Relaxed structures: Im-3m Na(110) on Pbcn FeAl3Si2(001)

6 cells of Na(110) on 2 of FeAl3Si2(001), with [1-10] along [100]; the film is strained by +1.6% and −4.2% in the plane and +2.2% along its normal. The learned potential PET-MAD placed the film on the substrate, for up to three pairs of terminations. DFT then relaxed up to 6 Å on each side of the interface, with the rest of the substrate held and the rest of the film rigid, and the same atoms of each slab alone.

The interface (Al36Fe12Na24Si24), relaxed in r2SCAN+rVV10:
96
Lattice="6.0116 0 0 0 12.0275 0 0 0 38.4" pbc="T T F"
Al 5.116 2.238 7.098
Al 3.898 5.245 7.103
Al 5.116 8.252 7.098
Al 3.898 11.259 7.103
Si 2.075 1.048 7.367
Si 0.932 4.057 7.374
Si 2.075 7.061 7.367
Si 0.932 10.071 7.374
Fe 0.033 0.107 8.144
Fe 2.979 3.114 8.145
Fe 0.033 6.121 8.144
Fe 2.979 9.128 8.145
Si 4.014 1.059 9.032
Si 5.004 4.059 9.03
Si 4.014 7.072 9.032
Si 5.004 10.073 9.03
Al 0.799 2.217 9.222
Al 2.209 5.23 9.225
Al 0.799 8.231 9.222
Al 2.209 11.244 9.225
Al 3.003 2.993 10.466
Al 0 5.995 10.467
Al 3.003 9.007 10.466
Al 0 12.009 10.467
Al 3.848 0.801 11.743
Al 5.169 3.808 11.743
Al 3.848 6.815 11.743
Al 5.169 9.822 11.743
Si 0.983 1.973 11.911
Si 2.023 4.98 11.911
Si 0.983 7.987 11.911
Si 2.023 10.994 11.911
Fe 3.006 2.938 12.807
Fe 0 5.945 12.807
Fe 3.006 8.952 12.807
Fe 0 11.959 12.807
Si 5.029 1.973 13.704
Si 3.989 4.98 13.704
Si 5.029 7.987 13.704
Si 3.989 10.994 13.704
Al 2.163 0.801 13.872
Al 0.843 3.808 13.872
Al 2.163 6.815 13.872
Al 0.843 9.822 13.872
Al 5.992 0.003 15.151
Al 3.027 3.01 15.151
Al 5.992 6.017 15.152
Al 3.025 9.023 15.151
Al 5.175 2.211 16.457
Al 3.845 5.218 16.458
Al 5.172 8.225 16.458
Al 3.845 11.231 16.456
Si 2 1.058 16.599
Si 1.01 4.066 16.599
Si 1.998 7.071 16.601
Si 1.006 10.079 16.6
Fe 5.978 0.098 17.48
Fe 3.043 3.105 17.48
Fe 5.977 6.112 17.481
Fe 3.039 9.119 17.48
Si 3.912 1.058 18.386
Si 5.111 4.064 18.385
Si 3.909 7.072 18.388
Si 5.105 10.078 18.388
Al 0.942 2.229 18.57
Al 2.069 5.233 18.573
Al 0.934 8.242 18.57
Al 2.071 11.251 18.568
Al 5.831 0.127 19.968
Al 3.205 3.132 19.969
Al 5.824 6.137 19.969
Al 3.18 9.144 19.966
Na 2.927 0.274 21.308
Na 0.128 3.284 21.312
Na 2.91 6.282 21.312
Na 0.057 9.287 21.308
Na 5.957 0.272 23.214
Na 3.172 3.285 23.232
Na 5.918 6.291 23.225
Na 3.015 9.298 23.205
Na 2.993 0.236 25.373
Na 0.253 3.28 25.386
Na 2.905 6.367 25.381
Na 5.919 9.309 25.395
Na 1.6 1.143 28.485
Na 4.606 3.147 28.485
Na 1.6 5.152 28.485
Na 4.606 7.156 28.485
Na 1.6 9.161 28.485
Na 4.606 11.166 28.485
Na 4.613 1.143 31.445
Na 1.607 3.148 31.445
Na 4.613 5.152 31.445
Na 1.607 7.157 31.445
Na 4.613 9.161 31.445
Na 1.607 11.166 31.445

The strained slab of Im-3m Na(110) alone (Na24), relaxed in r2SCAN+rVV10:
24
Lattice="6.0116 0 0 0 12.0275 0 0 0 22.4" pbc="T T F"
Na 1.665 1.156 6.75
Na 4.668 3.162 6.748
Na 1.663 9.166 6.75
Na 1.665 5.165 6.753
Na 4.667 7.17 6.757
Na 4.672 11.177 6.752
Na 4.659 1.162 9.704
Na 1.643 3.161 9.709
Na 4.663 5.169 9.707
Na 1.653 7.166 9.709
Na 4.659 9.176 9.706
Na 1.657 11.18 9.697
Na 1.654 1.157 12.691
Na 4.66 3.162 12.691
Na 1.654 5.166 12.691
Na 4.66 7.171 12.691
Na 1.654 9.175 12.691
Na 4.66 11.18 12.691
Na 4.667 1.157 15.652
Na 1.661 3.162 15.652
Na 4.667 5.167 15.652
Na 1.661 7.171 15.652
Na 4.667 9.176 15.652
Na 1.661 11.18 15.652

The interface (Al36Fe12Na24Si24), relaxed in r2SCAN+rVV10:
96
Lattice="6.0116 0 0 0 12.0275 0 0 0 38.4" pbc="T T F"
Al 2.734 3.013 7.087
Al 2.734 9.027 7.087
Al 5.151 2.199 8.308
Al 3.941 5.255 8.328
Al 5.151 8.213 8.308
Al 3.941 11.269 8.328
Si 2.029 1.007 8.579
Si 0.917 4.112 8.629
Si 2.029 7.021 8.579
Si 0.917 10.126 8.629
Fe 0.021 0.113 9.429
Fe 0.021 6.127 9.429
Fe 3.007 3.127 9.499
Fe 3.007 9.141 9.499
Si 4.006 1.086 10.288
Si 5.004 4.065 10.308
Si 4.006 7.1 10.288
Si 5.004 10.079 10.308
Al 0.827 2.229 10.475
Al 2.227 5.239 10.513
Al 0.827 8.243 10.475
Al 2.227 11.253 10.513
Al 2.987 2.997 11.787
Al 0.003 6.006 11.756
Al 2.987 9.011 11.787
Al 0.003 12.02 11.756
Al 3.848 0.801 13.05
Al 5.169 3.808 13.05
Al 3.848 6.815 13.05
Al 5.169 9.822 13.05
Si 0.983 1.973 13.218
Si 2.023 4.98 13.218
Si 0.983 7.987 13.218
Si 2.023 10.994 13.218
Fe 3.006 2.938 14.114
Fe 0 5.945 14.114
Fe 3.006 8.952 14.114
Fe 0 11.959 14.114
Si 5.029 1.973 15.01
Si 3.989 4.98 15.01
Si 5.029 7.987 15.01
Si 3.989 10.994 15.01
Al 2.163 0.801 15.178
Al 0.843 3.808 15.178
Al 2.163 6.815 15.178
Al 0.843 9.822 15.178
Al 3.04 3.008 16.443
Al 3.026 9.012 16.445
Al 5.997 6.012 16.473
Al 5.995 12.016 16.467
Al 5.205 2.214 17.731
Al 3.829 5.222 17.746
Al 5.185 8.231 17.746
Al 3.832 11.217 17.735
Si 2.007 1.06 17.893
Si 1.043 4.077 17.914
Si 1.997 7.073 17.914
Si 1.012 10.074 17.914
Fe 3.05 3.107 18.744
Fe 3.023 9.122 18.742
Fe 5.979 0.099 18.799
Fe 5.981 6.111 18.813
Si 3.915 1.058 19.587
Si 5.131 4.041 19.593
Si 3.898 7.098 19.612
Si 5.09 10.069 19.633
Al 0.978 2.188 19.87
Al 2.078 5.21 19.916
Al 0.932 8.198 19.891
Al 2.058 11.247 19.872
Al 3.315 3.085 21.265
Al 3.161 9.177 21.263
Na 5.527 0.213 21.836
Na 5.325 6.017 21.848
Na 5.987 9.253 22.615
Na 2.613 0.233 22.719
Na 0.509 3.309 22.663
Na 2.417 6.559 22.727
Na 3.857 3.321 24.58
Na 4.497 7.346 25.443
Na 1.635 9.371 25.457
Na 4.514 11.307 25.511
Na 1.107 1.342 25.672
Na 1.101 5.283 25.685
Na 4.394 1.317 28.604
Na 1.388 3.321 28.604
Na 4.394 5.326 28.604
Na 1.388 7.331 28.604
Na 4.394 9.335 28.604
Na 1.388 11.34 28.604
Na 1.394 1.317 31.564
Na 4.4 3.322 31.564
Na 1.394 5.327 31.564
Na 4.4 7.331 31.564
Na 1.394 9.336 31.564
Na 4.4 11.34 31.564

The interface (Al36Fe12Na24Si24), relaxed in r2SCAN+rVV10:
96
Lattice="6.0116 0 0 0 12.0275 0 0 0 38.4" pbc="T T F"
Al 0.459 0.04 7.114
Al 2.578 3.066 7.12
Al 0.459 6.054 7.114
Al 2.578 9.08 7.12
Al 5.091 2.245 8.384
Al 3.928 5.256 8.389
Al 5.091 8.259 8.384
Al 3.928 11.27 8.389
Si 2.11 1.073 8.774
Si 0.903 4.074 8.777
Si 2.11 7.087 8.774
Si 0.903 10.088 8.777
Fe 0.028 0.127 9.56
Fe 2.986 3.136 9.567
Fe 0.028 6.141 9.56
Fe 2.986 9.15 9.567
Si 4.05 1.097 10.425
Si 4.972 4.097 10.424
Si 4.05 7.111 10.425
Si 4.972 10.111 10.424
Al 0.775 2.234 10.63
Al 2.235 5.25 10.63
Al 0.775 8.248 10.63
Al 2.235 11.264 10.63
Al 2.981 2.996 11.894
Al 0.02 5.997 11.891
Al 2.981 9.01 11.894
Al 0.02 12.011 11.891
Al 3.848 0.801 13.169
Al 5.169 3.808 13.169
Al 3.848 6.815 13.169
Al 5.169 9.822 13.169
Si 0.983 1.973 13.337
Si 2.023 4.98 13.337
Si 0.983 7.987 13.337
Si 2.023 10.994 13.337
Fe 3.006 2.938 14.233
Fe 0 5.945 14.233
Fe 3.006 8.952 14.233
Fe 0 11.959 14.233
Si 5.029 1.973 15.129
Si 3.989 4.98 15.129
Si 5.029 7.987 15.129
Si 3.989 10.994 15.129
Al 2.166 0.782 15.298
Al 0.838 3.799 15.299
Al 2.172 6.814 15.299
Al 0.837 9.815 15.298
Al 3.015 2.974 16.571
Al 6.004 6.011 16.563
Al 3.014 9.025 16.579
Al 5.997 12.01 16.586
Al 5.184 2.198 17.837
Al 3.814 5.224 17.789
Al 5.215 8.262 17.808
Al 3.828 11.235 17.866
Si 1.02 4.084 18.008
Si 2 7.084 18.019
Si 2.017 1.04 18.051
Si 1.004 10.084 18.051
Fe 5.986 0.113 18.922
Fe 3.041 3.124 18.89
Fe 5.995 6.119 18.877
Fe 3.034 9.117 18.908
Si 5.077 4.075 19.634
Si 3.975 7.069 19.618
Si 3.937 1.057 19.731
Si 5.059 10.087 19.731
Al 0.934 2.297 19.908
Al 2.133 5.253 19.945
Al 0.889 8.211 19.958
Al 2.05 11.219 20
Na 3.225 3.14 22.057
Na 5.863 5.732 22.053
Na 0.026 0.879 22.279
Na 3.016 7.855 22.26
Na 0.119 9.557 22.624
Na 3.216 11.506 22.733
Na 0.11 3.427 25.053
Na 3.107 5.453 25.102
Na 3.132 1.539 25.445
Na 0.098 7.392 25.368
Na 3.13 9.417 25.484
Na 0.118 11.508 25.51
Na 0.116 1.45 28.469
Na 3.122 3.455 28.469
Na 0.116 5.459 28.469
Na 3.122 7.464 28.469
Na 0.116 9.468 28.469
Na 3.122 11.473 28.469
Na 3.128 1.45 31.429
Na 0.122 3.455 31.429
Na 3.128 5.46 31.429
Na 0.122 7.464 31.429
Na 3.128 9.469 31.429
Na 0.122 11.473 31.429
